Relaxed structures from a DFT study of a regular B-N bond near the interface of h-BN on monolayer MoS2

They can include metastable forms and reference structures, such as a clean host or a free molecule. Learned potentials proposed many of the starting structures, and made any amorphous part.

A reaction's end (B126H2Mo26N126S52), relaxed in r2SCAN+rVV10:
332
Lattice="11.4384 0 0 0 19.8119 0 0 0 16.3476" pbc="T T T"
S 10.847 0.359 1.502
S 7.767 1.12 1.503
S 4.69 1.884 1.506
S 1.611 2.65 1.51
S 9.968 3.407 1.509
S 6.886 4.167 1.513
S 3.806 4.934 1.525
S 0.731 5.698 1.528
S 9.087 6.451 1.518
S 6.002 7.213 1.528
S 2.924 7.976 1.543
S 11.293 8.734 1.53
S 8.208 9.498 1.521
S 5.123 10.26 1.529
S 2.049 11.018 1.528
S 10.41 11.781 1.516
S 7.327 12.546 1.514
S 4.247 13.305 1.515
S 1.169 14.064 1.511
S 9.527 14.83 1.507
S 6.447 15.593 1.506
S 3.37 16.353 1.504
S 0.288 17.116 1.502
S 8.645 17.881 1.502
S 5.569 18.644 1.501
S 2.491 19.407 1.501
Mo 6.008 0.609 3.058
Mo 2.93 1.371 3.059
Mo 11.288 2.133 3.061
Mo 8.207 2.894 3.063
Mo 5.128 3.655 3.069
Mo 2.047 4.42 3.076
Mo 10.406 5.181 3.07
Mo 7.328 5.94 3.075
Mo 4.247 6.705 3.09
Mo 1.169 7.468 3.095
Mo 9.528 8.229 3.075
Mo 6.449 8.992 3.081
Mo 3.367 9.754 3.091
Mo 0.287 10.516 3.079
Mo 8.649 11.279 3.071
Mo 5.569 12.042 3.074
Mo 2.488 12.802 3.073
Mo 10.847 13.564 3.066
Mo 7.768 14.327 3.064
Mo 4.688 15.088 3.063
Mo 1.608 15.848 3.061
Mo 9.966 16.611 3.059
Mo 6.887 17.374 3.058
Mo 3.809 18.135 3.056
Mo 0.729 18.897 3.056
Mo 9.086 19.66 3.057
S 10.847 0.354 4.614
S 7.766 1.115 4.615
S 4.689 1.874 4.617
S 1.609 2.635 4.619
S 9.967 3.398 4.619
S 6.889 4.157 4.624
S 3.808 4.917 4.633
S 0.722 5.681 4.632
S 9.089 6.446 4.628
S 6.014 7.21 4.636
S 11.28 8.741 4.635
S 8.213 9.503 4.631
S 5.133 10.269 4.637
S 2.044 11.031 4.636
S 10.406 11.792 4.627
S 7.331 12.555 4.625
S 4.249 13.316 4.625
S 1.167 14.075 4.622
S 9.526 14.837 4.619
S 6.447 15.599 4.617
S 3.369 16.359 4.615
S 0.288 17.12 4.614
S 8.645 17.883 4.614
S 5.567 18.643 4.613
S 2.491 19.404 4.613
S 2.93 7.975 4.66
B 1.374 3.229 7.845
N 2.737 3.699 7.823
N 0.282 4.166 7.802
B 2.986 5.123 7.834
B 0.568 5.585 7.778
N 1.92 6.044 7.768
N 10.91 6.538 7.836
B 11.178 7.965 7.787
N 1.085 8.44 7.764
N 10.073 8.902 7.823
B 1.353 9.823 7.819
B 10.353 10.314 7.834
N 0.276 10.79 7.798
B 4.643 0.404 7.919
N 6.006 0.876 7.904
N 3.553 1.346 7.91
N 1.102 1.814 7.932
B 8.73 1.817 7.941
B 6.279 2.291 7.901
N 10.089 2.287 7.936
B 3.824 2.761 7.871
N 7.641 2.763 7.916
N 5.189 3.235 7.885
B 10.363 3.702 7.877
B 7.916 4.177 7.928
B 5.463 4.647 7.926
N 9.274 4.65 7.905
N 4.37 5.595 7.947
B 9.556 6.067 7.899
B 8.724 8.425 7.928
N 2.732 10.31 7.928
N 9.263 11.258 7.897
B 3.003 11.731 7.914
B 0.551 12.199 7.858
N 4.366 12.2 7.948
N 1.916 12.672 7.888
B 9.54 12.673 7.906
B 7.091 13.146 7.941
N 10.902 13.145 7.896
B 4.639 13.618 7.935
N 8.452 13.617 7.933
B 2.188 14.087 7.93
N 6.001 14.087 7.933
N 3.551 14.559 7.937
B 6.276 15.503 7.936
N 5.186 16.445 7.938
B 5.46 17.86 7.94
N 6.822 18.33 7.945
N 4.37 18.802 7.945
B 7.095 19.745 7.937
N 8.457 0.402 7.965
B 2.191 0.874 7.953
B 11.179 1.345 7.966
N 6.823 5.122 7.959
B 7.105 6.532 7.983
N 8.457 7.009 7.955
N 6.006 7.477 8.035
B 6.276 8.898 8.035
B 3.823 9.414 8.042
N 7.629 9.369 7.998
N 5.182 9.845 8.024
B 7.905 10.786 7.956
B 5.458 11.266 7.975
N 6.816 11.73 7.966
B 11.177 14.559 7.95
N 1.101 15.03 7.966
B 8.727 15.031 7.956
N 10.089 15.502 7.984
B 3.824 15.974 7.953
N 7.638 15.973 7.954
B 1.374 16.445 8.004
N 2.735 16.916 7.99
B 10.363 16.916 8.019
N 0.285 17.387 8.042
B 7.912 17.388 7.971
N 9.273 17.858 8.014
B 3.008 18.331 7.984
B 0.558 18.801 8.032
N 1.919 19.272 8.008
B 9.546 19.272 8.006
N 10.907 19.743 8.025
B 4.672 6.974 8.055
B 2.044 7.431 8.356
N 3.567 7.959 8.362
H 3.716 8.018 9.382
H 1.763 7.338 9.52
N 4.716 0.425 11.218
B 8.529 0.424 11.222
N 2.265 0.897 11.221
B 6.078 0.896 11.221
B 3.626 1.369 11.225
N 11.253 1.369 11.224
B 1.176 1.841 11.234
N 8.802 1.84 11.221
N 6.35 2.312 11.227
B 10.165 2.313 11.228
N 3.899 2.786 11.25
B 7.713 2.783 11.228
N 7.986 4.199 11.239
N 7.987 10.798 11.242
B 9.35 11.269 11.245
B 6.897 11.741 11.244
N 9.62 12.684 11.229
N 7.168 13.156 11.229
B 10.982 13.156 11.235
N 4.716 13.628 11.239
B 8.53 13.628 11.226
N 2.266 14.099 11.236
B 6.078 14.101 11.231
B 3.627 14.573 11.233
N 11.253 14.571 11.227
B 1.176 15.044 11.228
N 8.801 15.044 11.226
N 6.35 15.516 11.227
B 10.163 15.516 11.226
N 3.899 15.988 11.225
B 7.712 15.988 11.227
N 1.448 16.459 11.224
B 5.261 16.46 11.225
B 2.81 16.932 11.222
N 10.435 16.931 11.227
B 0.359 17.404 11.224
N 7.984 17.404 11.228
N 5.533 17.876 11.223
B 9.346 17.876 11.227
N 3.082 18.348 11.218
B 6.895 18.348 11.224
N 0.631 18.82 11.221
B 4.443 18.82 11.219
B 1.992 19.293 11.218
N 9.618 19.292 11.225
N 7.167 19.764 11.222
B 10.98 19.765 11.222
N 1.45 3.257 11.275
B 5.261 3.255 11.254
B 2.809 3.729 11.303
N 10.439 3.729 11.251
B 0.362 4.202 11.306
N 5.533 4.671 11.29
B 9.349 4.671 11.256
B 6.896 5.14 11.269
N 9.623 6.085 11.285
N 7.168 6.556 11.277
B 8.533 7.027 11.273
B 6.081 7.498 11.336
N 8.807 8.441 11.268
N 6.352 8.912 11.304
B 10.171 8.91 11.315
B 7.717 9.383 11.265
B 5.264 9.855 11.336
N 10.439 10.326 11.283
B 0.362 10.795 11.311
N 5.534 11.268 11.273
N 3.083 11.74 11.297
N 0.633 12.211 11.259
B 4.444 12.213 11.27
B 1.993 12.684 11.263
N 3.082 5.144 11.402
N 0.636 5.614 11.411
B 4.444 5.609 11.38
B 10.985 6.556 11.372
N 4.716 7.028 11.423
N 11.259 7.97 11.414
N 3.9 9.381 11.425
N 1.451 9.852 11.409
B 2.809 10.328 11.386
B 1.995 6.088 11.51
B 1.181 8.437 11.512
B 3.625 7.967 11.57
N 2.272 7.499 11.694
B 10.462 16.937 14.449
N 0.385 17.408 14.419
B 0.657 18.823 14.422
N 2.018 19.295 14.436
N 11.006 19.766 14.432
B 4.741 0.426 14.527
N 8.556 0.425 14.501
B 2.29 0.897 14.487
N 3.652 1.369 14.529
B 11.278 1.369 14.482
N 1.201 1.841 14.504
B 8.828 1.841 14.525
N 10.19 2.312 14.52
N 6.922 5.145 14.539
B 7.195 6.559 14.516
N 8.556 7.031 14.524
N 6.106 7.503 14.502
B 8.828 8.446 14.531
B 6.378 8.917 14.494
N 7.739 9.389 14.488
N 5.288 9.86 14.509
B 8.01 10.804 14.513
B 5.56 11.275 14.517
N 6.921 11.747 14.506
N 4.47 12.218 14.542
B 7.193 13.162 14.527
B 4.742 13.634 14.539
N 8.555 13.635 14.534
B 2.291 14.107 14.541
N 6.104 14.106 14.535
N 3.653 14.579 14.532
B 11.279 14.579 14.519
N 1.202 15.051 14.503
B 8.828 15.05 14.515
B 6.376 15.522 14.528
N 10.19 15.522 14.488
B 3.924 15.994 14.507
N 7.739 15.993 14.515
B 1.474 16.466 14.457
N 5.286 16.465 14.52
N 2.835 16.937 14.463
B 8.012 17.408 14.496
B 5.559 17.88 14.514
N 9.373 17.88 14.454
B 3.107 18.352 14.463
N 6.921 18.351 14.515
N 4.469 18.823 14.5
B 9.645 19.294 14.458
B 7.194 19.766 14.523
N 6.104 0.897 14.551
B 6.377 2.313 14.563
B 3.925 2.784 14.569
N 7.739 2.785 14.556
B 1.474 3.255 14.572
N 5.287 3.257 14.577
N 2.836 3.727 14.596
B 10.462 3.727 14.566
N 0.385 4.199 14.603
B 8.011 4.2 14.553
B 5.561 4.672 14.566
N 9.373 4.672 14.565
B 3.11 5.143 14.619
B 0.658 5.614 14.639
N 4.472 5.616 14.582
B 9.645 6.088 14.573
N 11.006 6.559 14.627
B 4.745 7.031 14.563
B 2.293 7.502 14.645
N 3.657 7.974 14.601
B 11.279 7.974 14.634
N 10.188 8.918 14.589
B 3.928 9.389 14.573
B 1.475 9.86 14.639
N 2.838 10.331 14.604
B 10.461 10.332 14.594
N 0.385 10.804 14.629
N 9.371 11.276 14.554
B 3.109 11.747 14.579
B 0.657 12.22 14.598
N 2.019 12.691 14.585
B 9.644 12.691 14.555
N 11.006 13.164 14.568
N 2.021 6.086 14.658
N 1.203 8.445 14.665

A reaction's end (B126H2Mo26N126S52), relaxed in r2SCAN+rVV10:
332
Lattice="11.4384 0 0 0 19.8119 0 0 0 16.3476" pbc="T T T"
S 0.981 0.282 1.518
S 9.34 1.046 1.518
S 6.263 1.805 1.514
S 3.181 2.556 1.5
S 0.095 3.321 1.499
S 8.46 4.092 1.506
S 5.39 4.848 1.489
S 2.299 5.614 1.476
S 10.648 6.383 1.485
S 7.589 7.151 1.492
S 4.51 7.916 1.478
S 1.414 8.683 1.478
S 9.769 9.448 1.495
S 6.709 10.209 1.499
S 3.624 10.977 1.494
S 0.534 11.737 1.503
S 8.898 12.49 1.515
S 5.821 13.252 1.518
S 2.74 14.015 1.519
S 11.099 14.773 1.522
S 8.019 15.532 1.525
S 4.938 16.294 1.525
S 1.861 17.055 1.524
S 10.221 17.816 1.525
S 7.14 18.577 1.524
S 4.06 19.335 1.52
Mo 3.624 4.346 3.036
Mo 0.534 5.112 3.034
Mo 5.827 6.636 3.033
Mo 2.74 7.402 3.024
Mo 11.089 8.165 3.032
Mo 4.944 9.697 3.038
Mo 1.861 10.46 3.039
Mo 7.581 0.544 3.076
Mo 4.5 1.304 3.069
Mo 1.421 2.066 3.063
Mo 9.78 2.829 3.066
Mo 6.701 3.59 3.061
Mo 8.899 5.878 3.053
Mo 8.018 8.928 3.054
Mo 10.218 11.214 3.062
Mo 7.14 11.976 3.069
Mo 4.06 12.739 3.068
Mo 0.98 13.5 3.072
Mo 9.339 14.26 3.078
Mo 6.259 15.024 3.08
Mo 3.18 15.786 3.08
Mo 0.102 16.547 3.081
Mo 8.46 17.309 3.082
Mo 5.379 18.072 3.08
Mo 2.301 18.833 3.078
Mo 10.662 19.595 3.077
S 0.984 0.298 4.63
S 9.342 1.06 4.63
S 6.259 1.821 4.626
S 3.181 2.585 4.615
S 0.103 3.348 4.613
S 8.459 4.106 4.617
S 5.376 4.867 4.604
S 2.296 5.608 4.569
S 10.662 6.389 4.601
S 7.576 7.146 4.606
S 4.517 7.912 4.566
S 1.405 8.682 4.566
S 9.779 9.427 4.609
S 6.695 10.191 4.613
S 3.619 10.951 4.609
S 0.544 11.712 4.617
S 8.901 12.474 4.628
S 5.817 13.239 4.63
S 2.74 14.002 4.63
S 11.102 14.764 4.634
S 8.019 15.528 4.636
S 4.937 16.293 4.636
S 1.862 17.056 4.636
S 10.223 17.819 4.636
S 7.139 18.583 4.636
S 4.059 19.346 4.633
H 3.108 7.359 6.267
H 2.38 7.503 6.266
B 2.698 0.697 7.94
N 4.06 1.169 7.946
N 3.244 16.732 7.95
B 3.516 18.148 7.944
N 2.426 19.092 7.926
B 5.15 0.224 7.958
N 8.962 0.223 7.993
N 6.511 0.695 7.971
B 0.247 1.168 7.959
N 1.609 1.641 7.959
B 9.235 1.639 7.967
B 6.783 2.112 7.968
N 10.597 2.112 7.965
B 4.331 2.585 7.999
N 8.145 2.583 7.959
B 1.882 3.056 8.036
N 5.693 3.057 7.993
B 10.871 3.528 8.007
B 8.418 3.999 7.979
B 5.964 4.472 8.045
N 9.781 4.471 8.001
N 7.327 4.942 8.008
B 7.6 6.356 8.035
N 8.964 6.826 8.023
B 9.237 8.241 8.03
N 8.145 9.183 7.996
B 8.418 10.598 7.978
B 5.965 11.068 8.013
N 9.781 11.069 7.981
B 3.515 11.537 8.043
N 7.328 11.541 7.97
B 1.065 12.011 8.014
N 4.876 12.011 8.001
N 2.426 12.482 7.996
B 10.052 12.486 7.983
B 7.601 12.957 7.985
N 11.414 12.957 7.981
B 5.15 13.428 7.983
N 8.963 13.43 7.994
B 2.699 13.899 7.966
N 6.512 13.901 7.998
B 0.247 14.373 7.982
N 4.061 14.372 7.966
N 1.609 14.844 7.96
B 9.234 14.845 8.023
B 6.784 15.316 8.023
N 10.596 15.317 8.014
B 4.333 15.788 7.973
B 1.881 16.26 7.957
N 5.695 16.26 8.011
B 10.868 16.732 8.01
N 0.791 17.204 7.971
B 8.417 17.204 8.048
B 5.967 17.675 8.007
N 9.779 17.676 8.037
N 7.328 18.148 8.036
B 1.063 18.619 7.952
N 4.878 18.619 7.964
B 10.051 19.091 8
B 7.6 19.563 8.001
N 11.412 19.564 7.963
N 3.243 3.529 8.071
N 0.794 3.999 8.075
B 10.055 5.885 8.052
N 6.51 7.298 8.097
B 6.783 8.712 8.059
N 10.598 8.712 8.087
N 5.692 9.654 8.084
B 10.87 10.126 8.052
N 0.793 10.597 8.084
N 8.145 15.789 8.052
B 3.514 4.941 8.189
B 1.067 5.411 8.19
N 4.876 5.414 8.157
N 11.416 6.355 8.155
B 5.151 6.828 8.21
B 0.248 7.771 8.203
B 4.334 9.182 8.204
B 1.879 9.654 8.201
N 3.243 10.124 8.155
N 2.426 5.879 8.315
N 4.067 7.771 8.344
N 1.604 8.245 8.337
B 2.699 7.298 8.363
B 8.142 15.785 11.248
N 1.878 16.257 11.25
B 5.691 16.257 11.248
B 3.24 16.728 11.249
N 10.866 16.728 11.246
B 0.789 17.2 11.247
N 8.414 17.2 11.244
N 5.963 17.672 11.245
B 9.776 17.672 11.245
N 3.512 18.144 11.248
B 7.325 18.144 11.245
N 1.061 18.616 11.248
B 4.874 18.615 11.248
N 10.049 19.087 11.247
N 7.597 19.559 11.248
N 5.146 0.219 11.255
B 8.959 0.219 11.251
N 2.695 0.69 11.263
B 6.508 0.69 11.257
N 0.244 1.162 11.264
B 4.057 1.162 11.269
B 1.606 1.634 11.275
N 9.231 1.634 11.262
N 6.78 2.105 11.271
B 10.593 2.106 11.272
N 4.329 2.577 11.29
B 8.142 2.577 11.274
N 1.878 3.049 11.301
B 5.691 3.049 11.292
B 3.24 3.52 11.314
N 10.865 3.52 11.295
B 0.788 3.992 11.315
N 8.414 3.992 11.291
N 5.963 4.463 11.315
B 9.776 4.464 11.303
N 3.512 4.935 11.347
B 7.325 4.935 11.309
N 1.06 5.407 11.347
B 4.874 5.407 11.343
N 10.048 5.879 11.323
N 7.597 6.351 11.322
B 11.409 6.351 11.345
B 8.959 6.822 11.323
B 6.508 7.294 11.338
N 9.231 8.238 11.324
N 6.78 8.71 11.33
B 10.593 8.709 11.335
B 8.142 9.181 11.317
B 5.691 9.653 11.334
B 3.24 10.125 11.348
N 10.865 10.125 11.321
B 0.789 10.597 11.328
N 8.414 10.596 11.299
N 5.963 11.068 11.308
B 9.776 11.068 11.298
N 3.512 11.54 11.318
B 7.325 11.54 11.291
N 1.061 12.012 11.302
B 4.874 12.012 11.3
B 2.423 12.483 11.297
N 10.048 12.483 11.277
N 7.597 12.955 11.27
B 11.41 12.955 11.279
N 5.146 13.427 11.273
B 8.959 13.426 11.264
N 2.695 13.898 11.272
B 6.508 13.898 11.263
N 0.244 14.37 11.261
B 4.057 14.37 11.265
B 1.606 14.842 11.26
N 9.231 14.841 11.252
N 6.78 15.313 11.25
B 10.593 15.313 11.252
N 4.329 15.785 11.252
B 2.423 19.087 11.252
B 11.41 19.559 11.252
B 2.423 5.878 11.361
N 5.147 6.822 11.359
N 2.695 7.294 11.38
N 0.243 7.766 11.357
B 4.057 7.766 11.369
B 1.605 8.238 11.367
N 4.329 9.182 11.361
N 1.878 9.654 11.358
N 8.139 15.782 14.444
B 8.411 17.197 14.445
B 5.143 0.214 14.547
N 8.955 0.214 14.504
N 6.505 0.685 14.532
B 9.228 1.629 14.545
B 1.875 3.046 14.549
N 3.237 3.518 14.537
N 0.786 3.989 14.533
B 3.509 4.933 14.506
B 1.059 5.404 14.505
N 4.87 5.405 14.516
N 2.42 5.876 14.477
N 11.408 6.347 14.518
B 5.142 6.82 14.522
B 2.692 7.29 14.483
B 0.242 7.762 14.524
N 4.053 7.763 14.496
N 1.602 8.233 14.496
B 4.325 9.177 14.534
B 1.874 9.648 14.531
N 3.236 10.12 14.54
B 7.594 12.953 14.541
B 5.144 13.424 14.549
N 8.956 13.425 14.522
N 6.505 13.896 14.516
B 0.24 14.368 14.532
B 9.228 14.839 14.479
B 6.778 15.31 14.477
N 10.589 15.311 14.486
B 4.327 15.782 14.529
B 1.874 16.254 14.544
N 5.689 16.253 14.486
N 3.237 16.725 14.548
B 10.861 16.726 14.485
N 0.784 17.197 14.525
B 5.961 17.668 14.487
N 9.772 17.668 14.457
N 7.322 18.139 14.457
B 1.057 18.611 14.547
N 4.871 18.611 14.531
B 10.044 19.083 14.496
B 7.594 19.554 14.495
N 11.405 19.555 14.538
B 2.692 0.687 14.579
B 0.24 1.158 14.56
N 4.054 1.158 14.575
N 1.602 1.631 14.576
B 6.777 2.101 14.556
N 10.589 2.102 14.559
B 4.326 2.574 14.559
N 8.138 2.573 14.564
N 5.687 3.046 14.561
B 10.863 3.517 14.555
B 8.411 3.989 14.573
B 5.959 4.461 14.552
N 9.774 4.46 14.566
N 7.321 4.933 14.572
B 10.046 5.876 14.556
B 7.594 6.348 14.573
N 8.956 6.819 14.579
N 6.503 7.291 14.561
B 9.229 8.234 14.587
B 6.776 8.706 14.582
N 10.591 8.705 14.567
N 8.138 9.177 14.607
N 5.686 9.649 14.572
B 10.863 10.12 14.575
N 0.785 10.592 14.561
B 8.411 10.593 14.598
B 5.96 11.065 14.579
N 9.773 11.065 14.591
B 3.508 11.535 14.566
N 7.322 11.537 14.586
B 1.057 12.008 14.568
N 4.87 12.008 14.572
N 2.419 12.479 14.574
B 10.045 12.481 14.558
N 11.406 12.952 14.556
B 2.692 13.895 14.564
N 4.054 14.367 14.551
N 1.602 14.839 14.551
B 3.509 18.14 14.553
N 2.419 19.083 14.576

A reaction's end (B126H2Mo26N126S52), relaxed in r2SCAN+rVV10:
332
Lattice="11.4384 0 0 0 19.8119 0 0 0 16.3476" pbc="T T T"
S 0.796 0.162 1.53
S 9.154 0.924 1.528
S 6.074 1.681 1.52
S 2.992 2.437 1.51
S 11.35 3.203 1.508
S 8.276 3.968 1.507
S 5.199 4.722 1.486
S 2.105 5.485 1.473
S 10.467 6.261 1.491
S 7.406 7.027 1.485
S 4.32 7.792 1.466
S 1.219 8.563 1.472
S 9.589 9.325 1.498
S 6.526 10.091 1.493
S 3.431 10.858 1.492
S 0.347 11.614 1.51
S 8.713 12.371 1.521
S 5.635 13.135 1.522
S 2.551 13.896 1.526
S 10.911 14.651 1.533
S 7.832 15.412 1.536
S 4.751 16.174 1.537
S 1.674 16.933 1.538
S 10.034 17.693 1.538
S 6.951 18.455 1.536
S 3.872 19.214 1.533
Mo 3.432 4.231 3.042
Mo 0.352 4.993 3.044
Mo 5.641 6.512 3.024
Mo 2.541 7.278 3.01
Mo 10.909 8.045 3.041
Mo 7.833 8.806 3.049
Mo 4.757 9.577 3.028
Mo 1.671 10.329 3.044
Mo 7.393 0.424 3.086
Mo 4.313 1.186 3.079
Mo 1.235 1.947 3.074
Mo 9.594 2.709 3.072
Mo 6.514 3.468 3.061
Mo 8.713 5.756 3.051
Mo 10.031 11.091 3.068
Mo 6.954 11.854 3.071
Mo 3.873 12.618 3.07
Mo 0.794 13.376 3.081
Mo 9.152 14.138 3.088
Mo 6.072 14.902 3.089
Mo 2.993 15.664 3.091
Mo 11.353 16.424 3.094
Mo 8.272 17.187 3.095
Mo 5.192 17.951 3.093
Mo 2.115 18.712 3.091
Mo 10.475 19.474 3.09
S 4.307 7.785 4.541
S 0.798 0.179 4.642
S 9.155 0.942 4.64
S 6.072 1.705 4.633
S 2.994 2.471 4.624
S 11.356 3.231 4.622
S 8.272 3.988 4.618
S 5.19 4.749 4.6
S 2.113 5.513 4.584
S 10.472 6.268 4.604
S 7.386 7.024 4.6
S 1.236 8.541 4.585
S 9.592 9.303 4.612
S 6.507 10.065 4.608
S 3.434 10.826 4.605
S 0.358 11.583 4.623
S 8.712 12.35 4.633
S 5.631 13.115 4.634
S 2.555 13.876 4.638
S 10.915 14.638 4.645
S 7.831 15.404 4.647
S 4.751 16.17 4.648
S 1.676 16.933 4.649
S 10.035 17.697 4.649
S 6.951 18.463 4.648
S 3.873 19.228 4.645
H 2.528 7.265 6.316
H 4.37 7.891 6.685
B 2.658 7.302 7.544
N 4.16 7.822 7.707
B 5.206 0.256 7.975
N 9.017 0.255 8.035
B 2.754 0.727 7.967
N 6.568 0.727 7.994
B 0.302 1.197 7.997
N 4.117 1.199 7.964
N 1.664 1.667 7.984
B 9.291 1.669 8.002
B 6.841 2.142 7.989
N 10.651 2.139 7.996
B 4.387 2.615 8.005
N 8.202 2.614 7.984
B 1.936 3.083 8.029
N 5.752 3.086 8
B 10.927 3.555 8.009
B 8.479 4.028 7.988
B 6.027 4.497 8.026
N 9.838 4.501 7.988
N 7.387 4.973 8.011
N 4.936 5.446 8.047
B 10.12 5.918 8.003
N 0.036 6.39 8.017
B 7.672 6.383 8.04
B 5.244 6.828 8.023
N 9.024 6.861 8.018
B 9.292 8.278 8.033
N 8.197 9.223 8.018
B 4.396 9.271 8.026
B 10.921 10.166 8.042
B 8.473 10.64 8
B 6.026 11.123 8.038
N 9.831 11.111 7.991
B 3.568 11.586 8.038
N 7.384 11.585 7.998
B 1.116 12.051 8.025
N 4.931 12.055 8.019
N 2.48 12.525 8.013
B 10.106 12.526 7.99
N 0.028 12.997 7.995
B 7.657 13.001 7.992
B 5.204 13.472 7.991
N 9.017 13.471 7.992
B 2.752 13.94 7.984
N 6.566 13.941 7.994
B 0.301 14.412 8.001
N 4.115 14.411 7.973
N 1.663 14.883 7.984
B 9.29 14.885 8.026
B 6.84 15.356 8.016
N 10.651 15.355 8.031
B 4.388 15.827 7.976
N 8.201 15.826 8.05
B 1.935 16.297 7.985
N 5.75 16.297 8.003
N 3.298 16.768 7.967
B 10.923 16.769 8.043
N 0.846 17.239 8.014
B 6.023 17.712 8.011
B 3.571 18.183 7.966
B 1.119 18.654 7.998
N 4.934 18.653 7.976
N 2.481 19.124 7.963
B 10.106 19.124 8.046
N 0.029 19.595 8.016
B 7.657 19.596 8.028
N 3.3 3.553 8.051
N 0.846 4.021 8.054
B 3.55 4.976 8.057
B 1.131 5.439 8.056
N 2.48 5.899 8.06
N 6.576 7.331 8.076
B 0.308 7.814 8.065
N 1.651 8.289 8.071
B 6.845 8.752 8.053
N 10.644 8.753 8.066
B 1.919 9.677 8.072
N 5.753 9.702 8.074
N 3.297 10.166 8.06
N 0.842 10.641 8.069
B 8.473 17.241 8.064
N 9.834 17.711 8.073
N 7.384 18.182 8.05
B 2.473 5.915 11.243
N 5.197 6.858 11.238
N 2.746 7.33 11.247
B 4.104 7.8 11.247
B 1.657 8.272 11.246
N 4.38 9.216 11.24
N 5.197 0.254 11.27
B 9.01 0.254 11.268
N 2.746 0.726 11.273
B 6.559 0.725 11.269
N 0.295 1.198 11.272
B 4.108 1.197 11.272
B 1.657 1.67 11.273
N 9.282 1.669 11.27
N 6.831 2.14 11.271
B 10.644 2.141 11.272
N 4.38 2.612 11.272
B 8.193 2.612 11.271
N 1.929 3.084 11.273
B 5.742 3.083 11.269
B 3.291 3.556 11.266
N 10.916 3.556 11.274
B 0.84 4.028 11.267
N 8.465 4.027 11.272
N 6.014 4.499 11.263
B 9.827 4.499 11.272
N 3.563 4.97 11.256
B 7.376 4.97 11.268
N 1.111 5.443 11.26
B 4.923 5.441 11.252
N 10.099 5.914 11.273
B 0.023 6.386 11.264
N 7.648 6.386 11.268
B 9.011 6.857 11.275
B 6.559 7.329 11.259
N 0.295 7.801 11.264
N 9.282 8.273 11.28
N 6.831 8.745 11.266
B 10.645 8.744 11.275
B 8.194 9.216 11.279
N 1.929 9.689 11.261
B 5.742 9.688 11.261
B 3.289 10.16 11.257
N 10.916 10.16 11.282
B 0.84 10.631 11.273
N 8.466 10.631 11.283
N 6.014 11.103 11.27
B 9.828 11.103 11.284
N 3.563 11.575 11.267
B 7.377 11.575 11.279
N 1.112 12.047 11.278
B 4.925 12.047 11.271
B 2.474 12.519 11.274
N 10.1 12.518 11.281
B 0.023 12.99 11.279
N 7.649 12.99 11.277
N 5.197 13.462 11.273
B 9.011 13.462 11.277
N 2.746 13.934 11.274
B 6.559 13.934 11.274
N 0.295 14.405 11.275
B 4.108 14.406 11.272
B 1.657 14.877 11.273
N 9.283 14.877 11.272
N 6.831 15.348 11.27
B 10.644 15.349 11.271
N 4.38 15.82 11.27
B 8.193 15.82 11.269
N 1.929 16.292 11.27
B 5.742 16.292 11.268
B 3.291 16.764 11.269
N 10.917 16.764 11.268
B 0.84 17.236 11.269
N 8.465 17.235 11.266
N 6.014 17.707 11.267
B 9.827 17.707 11.267
N 3.563 18.179 11.269
B 7.376 18.179 11.266
N 1.112 18.651 11.269
B 4.925 18.651 11.268
B 2.474 19.123 11.27
N 10.1 19.122 11.267
B 0.023 19.595 11.269
N 7.648 19.594 11.267
B 2.745 7.328 14.433
N 4.106 7.8 14.421
N 9.008 0.252 14.49
N 6.558 0.723 14.536
B 0.292 1.196 14.546
B 9.28 1.667 14.529
B 6.83 2.139 14.548
N 10.642 2.139 14.545
N 8.191 2.611 14.548
N 3.29 3.556 14.539
B 10.915 3.555 14.549
N 0.839 4.027 14.535
B 6.012 4.499 14.524
B 3.561 4.971 14.486
N 7.374 4.971 14.54
B 1.112 5.442 14.496
N 4.923 5.443 14.477
N 2.473 5.914 14.453
B 10.099 5.914 14.54
N 0.022 6.385 14.506
B 7.646 6.386 14.529
B 5.195 6.857 14.459
N 9.008 6.857 14.546
N 6.556 7.329 14.493
B 0.295 7.8 14.496
N 1.656 8.271 14.451
B 6.828 8.743 14.516
N 10.643 8.742 14.54
B 4.378 9.214 14.459
B 1.928 9.685 14.481
N 5.739 9.687 14.499
N 3.289 10.158 14.474
N 0.839 10.629 14.531
B 6.012 11.101 14.54
B 3.561 11.572 14.525
N 4.923 12.045 14.544
N 6.558 13.933 14.548
B 0.293 14.405 14.541
B 9.281 14.877 14.508
B 6.831 15.348 14.518
N 10.642 15.349 14.502
N 8.192 15.82 14.481
B 1.927 16.292 14.549
N 5.741 16.291 14.527
B 10.914 16.764 14.488
N 0.837 17.235 14.518
B 8.464 17.235 14.465
B 6.014 17.706 14.518
N 9.825 17.706 14.457
N 7.375 18.177 14.477
B 1.109 18.65 14.536
B 10.097 19.121 14.483
N 0.02 19.593 14.517
B 7.647 19.592 14.498
B 5.196 0.252 14.56
B 2.744 0.725 14.581
N 4.106 1.196 14.586
N 1.654 1.668 14.573
B 4.379 2.612 14.561
B 1.928 3.084 14.551
N 5.74 3.084 14.553
B 8.463 4.027 14.554
N 9.826 4.498 14.556
B 9.281 8.271 14.551
N 8.19 9.215 14.56
B 10.916 10.158 14.553
B 8.463 10.63 14.575
N 9.826 11.102 14.585
N 7.374 11.574 14.572
B 1.11 12.045 14.551
N 2.472 12.516 14.552
B 10.098 12.518 14.568
N 0.021 12.989 14.561
B 7.647 12.99 14.559
B 5.196 13.46 14.558
N 9.009 13.462 14.55
B 2.744 13.932 14.565
N 4.107 14.404 14.568
N 1.655 14.877 14.556
B 4.379 15.82 14.558
N 3.289 16.763 14.565
B 3.562 18.178 14.567
N 4.924 18.649 14.555
N 2.471 19.121 14.574
